Relaxed crystal structures

Mn2VO5 (C2/m), relaxed in r2SCAN+U:
{"group": "C2/m", "cell": {"a": 9.543, "b": 6.473, "c": 8.111, "beta": 119.93}, "sites": [["Mn", "4e", 0.25, 0.25, 0], ["Mn", "4i", 0.0766, 0, 0.2335], ["V", "4i", 0.0896, 0.5, 0.2784], ["O", "4i", 0.1705, 0, 0.0559], ["O", "4i", 0.1834, 0.5, 0.1471], ["O", "4i", 0.2269, 0.5, 0.5079], ["O", "8j", 0.9674, 0.2783, 0.2224]]}
